Relaxed structures: Y2AuP2O

Films of Y2AuP2O with (110) faces were cut to different thicknesses. Each has the bulk's composition, and bare surfaces. Indices refer to the conventional cell of the ordered crystal (C2/m). The in-plane lattice was held at the bulk's, and all atoms relaxed.

The (110) surface of Y2AuP2O (C2/m), 3.8 Å film, relaxed in r2SCAN:
12
Lattice="7.7106 -0.1692 0 -1.6956 7.5488 0 0 0 15.8005" pbc="T T F"
P -0.903 7.121 5.905
Au 1.51 1.629 6.569
P 2.16 3.993 6.792
O 5.628 3.165 7.18
Y 5.171 5.271 7.389
Y 0.796 6.183 7.795
Y 4.052 2.12 8.006
Y -0.324 3.031 8.411
O -0.78 5.138 8.621
P 2.688 4.309 9.008
Au 3.338 6.674 9.231
P 5.75 1.182 9.895

The (110) surface of Y2AuP2O (C2/m), 3.8 Å film, relaxed in PBEsol:
12
Lattice="7.5086 -0.0015 0 -1.4881 7.5 0 0 0 15.8005" pbc="T T F"
P -0.748 7.126 5.957
Au 1.487 1.681 6.581
P 2.156 4.055 6.8
O 5.635 3.27 7.141
Y 5.108 5.346 7.314
Y 4.064 2.166 7.876
Y 0.84 6.228 7.924
Y -0.204 3.049 8.486
O -0.731 5.124 8.66
P 2.748 4.34 9.001
Au 3.417 6.713 9.219
P 5.651 1.268 9.843

The (110) surface of Y2AuP2O (C2/m), 7.7 Å film, relaxed in r2SCAN:
24
Lattice="7.7106 -0.1692 0 -1.6956 7.5488 0 0 0 19.6351" pbc="T T F"
P 0.653 7.252 6.57
Y 6.27 5.242 6.864
Y 4.036 2.051 6.977
O 5.857 3.151 7.105
P 1.138 3.792 7.515
Au 3.363 6.782 7.603
Au 1.262 1.394 7.973
P 3.148 4.486 8.004
O 6.411 5.288 8.933
Y 0.839 6.267 9.231
P 4.719 0.895 9.342
Y 6.568 2.998 9.296
P 0.657 0.782 10.293
Y 4.823 6.058 10.339
Y 2.842 2.959 10.404
O 4.98 3.768 10.702
P 0.533 4.739 11.631
Au 4.114 0.283 11.662
Au 0.317 2.444 12.032
P 2.543 5.433 12.12
O 5.535 5.905 12.53
Y -0.355 7.174 12.658
Y 5.121 3.814 12.771
P 3.027 1.974 13.065

The (110) surface of Y2AuP2O (C2/m), 7.7 Å film, relaxed in PBEsol:
24
Lattice="7.5086 -0.0015 0 -1.4881 7.5 0 0 0 19.6351" pbc="T T F"
P 0.856 7.219 6.593
Y 6.261 5.356 6.876
Y 3.982 2.228 6.979
O 5.829 3.274 7.094
P 1.277 3.773 7.544
Au 3.285 6.887 7.503
Au 1.332 1.376 8.071
P 3.23 4.619 8.08
O 6.357 5.408 8.929
P 4.654 1.019 9.314
Y 6.487 3.122 9.302
Y 0.961 6.224 9.282
P 0.62 0.771 10.321
Y 4.808 6.167 10.333
Y 2.825 3.066 10.354
O 4.938 3.881 10.706
Au 3.942 0.414 11.564
P 0.557 4.672 11.555
Au 0.501 2.403 12.132
P 2.509 5.517 12.091
O 5.466 6.016 12.541
Y -0.196 7.063 12.656
Y 5.034 3.933 12.759
P 2.93 2.072 13.042

The (110) surface of Y2AuP2O (C2/m), 11.5 Å film, relaxed in r2SCAN:
36
Lattice="7.7106 -0.1692 0 -1.6956 7.5488 0 0 0 23.4698" pbc="T T F"
P 0.646 7.295 6.543
Y 6.279 5.248 6.789
Y 3.933 2.125 6.96
O 5.779 3.191 7.067
P 1.067 3.785 7.417
Au 3.219 6.784 7.584
Au 1.231 1.405 8.038
P 3.036 4.505 8.075
O 6.319 5.337 8.868
Y 0.743 6.275 9.216
P 4.788 0.947 9.272
Y 6.527 3.081 9.27
P 0.797 0.776 10.345
Y 4.84 6.075 10.366
Y 2.952 2.975 10.516
O 5.003 3.843 10.856
Au 4.026 0.245 11.443
P 0.227 4.737 11.564
P 2.286 5.411 11.905
Au 0.182 2.354 12.027
O 5.221 6.136 12.614
Y -0.439 7.173 12.954
P 3.412 1.823 13.125
Y 5.384 3.904 13.104
P 7.131 1.483 14.198
Y 3.697 6.898 14.199
Y 1.77 3.874 14.254
O 3.905 4.642 14.601
Au 2.978 1.195 15.432
P -0.523 5.643 15.395
Au -0.706 3.364 15.886
P 1.446 6.363 16.053
O 4.445 6.788 16.403
Y 0.275 0.474 16.509
Y 3.945 4.731 16.681
P 1.867 2.853 16.927

The (110) surface of Y2AuP2O (C2/m), 11.5 Å film, relaxed in PBEsol:
36
Lattice="7.5086 -0.0015 0 -1.4881 7.5 0 0 0 23.4698" pbc="T T F"
P 0.827 7.275 6.582
Y 6.23 5.372 6.832
Y 3.912 2.267 6.983
O 5.773 3.312 7.08
P 1.241 3.781 7.464
Au 3.209 6.88 7.49
Au 1.32 1.412 8.134
P 3.158 4.629 8.157
O 6.292 5.447 8.893
P 4.774 1.039 9.258
Y 6.46 3.192 9.294
Y 0.889 6.203 9.255
P 0.818 0.755 10.382
Y 4.843 6.188 10.388
Y 2.921 3.109 10.495
O 4.978 3.935 10.864
Au 3.834 0.367 11.359
P 0.339 4.67 11.548
P 2.33 5.517 11.921
Au 0.323 2.32 12.111
O 5.2 6.25 12.606
Y -0.252 7.077 12.974
P 3.339 1.932 13.088
Y 5.335 3.998 13.081
P 6.892 1.646 14.212
Y 1.78 3.983 14.215
Y 3.718 6.993 14.176
O 3.886 4.738 14.577
Au 2.837 1.275 15.335
P -0.489 5.558 15.313
Au -0.54 3.307 15.98
P 1.428 6.405 16.006
O 4.404 6.873 16.39
Y 0.245 0.419 16.486
Y 3.947 4.813 16.637
P 1.842 2.912 16.888
